Relaxed structures: Au9In4 with Ag on 14 of 36 Au sites and Ga on 3 of 16 In sites

The cell and atoms relaxed within their starting symmetry. The learned potential PET-MAD chose the sites of any additives.

The crystal (Ag14Au22Ga3In13), relaxed in r2SCAN:
52
Lattice="9.9276 -0.0289 0.0279 -0.029 9.89 -0.0104 0.0277 -0.0103 9.8776" pbc="T T T"
In 3.214 2.931 0.387
In 6.968 6.647 0.408
Au 1.086 1.068 1.085
Au 8.813 8.776 1.086
Au 5.165 4.7 1.436
Au 1.957 5.154 1.534
Au 4.761 7.918 1.487
Au 1.806 8.064 1.701
Ag 8.184 1.682 1.766
Au 5.311 1.714 2.035
Au 8.183 4.6 2.043
In 3.13 0.249 3.012
In 0.417 3.052 3.047
In 6.781 9.361 3.043
In 9.613 6.806 3.051
Ag 3.36 3.407 3.381
In 3.538 6.402 3.515
Ag 9.798 0.007 3.566
Ga 6.267 3.608 3.629
Au 6.298 6.328 3.611
Au 8.016 1.915 4.707
Au 1.756 8.228 4.731
Au 1.384 5.059 4.809
Ag 4.931 1.433 4.961
Ag 8.512 4.929 4.979
Au 1.876 1.626 5.138
Au 8.153 7.899 5.217
Au 5.114 8.513 5.189
Au 6.211 3.701 6.248
In 3.389 3.644 6.306
Ag 9.862 -0.03 6.38
Ga 6.294 6.348 6.352
Ag 3.358 6.536 6.474
In 6.906 0.36 6.807
In 9.622 3.031 6.789
In 0.377 6.753 6.852
In 3.123 9.532 6.879
Au 4.8 1.831 8.006
Au 8.08 5.13 7.961
Ag 1.754 1.787 8.136
Ag 8.15 8.119 8.149
Au 5.209 7.85 8.255
Au 2.024 4.834 8.429
Ag 4.943 4.975 8.525
Au 8.896 1.022 8.834
Au 1.085 8.803 8.775
Ga 2.975 7.041 9.435
In 6.894 3.036 9.513
Ag 6.407 0.033 9.842
Ag 3.589 0.061 9.855
Ag 9.865 3.487 9.861
Ag 9.846 6.302 9.888
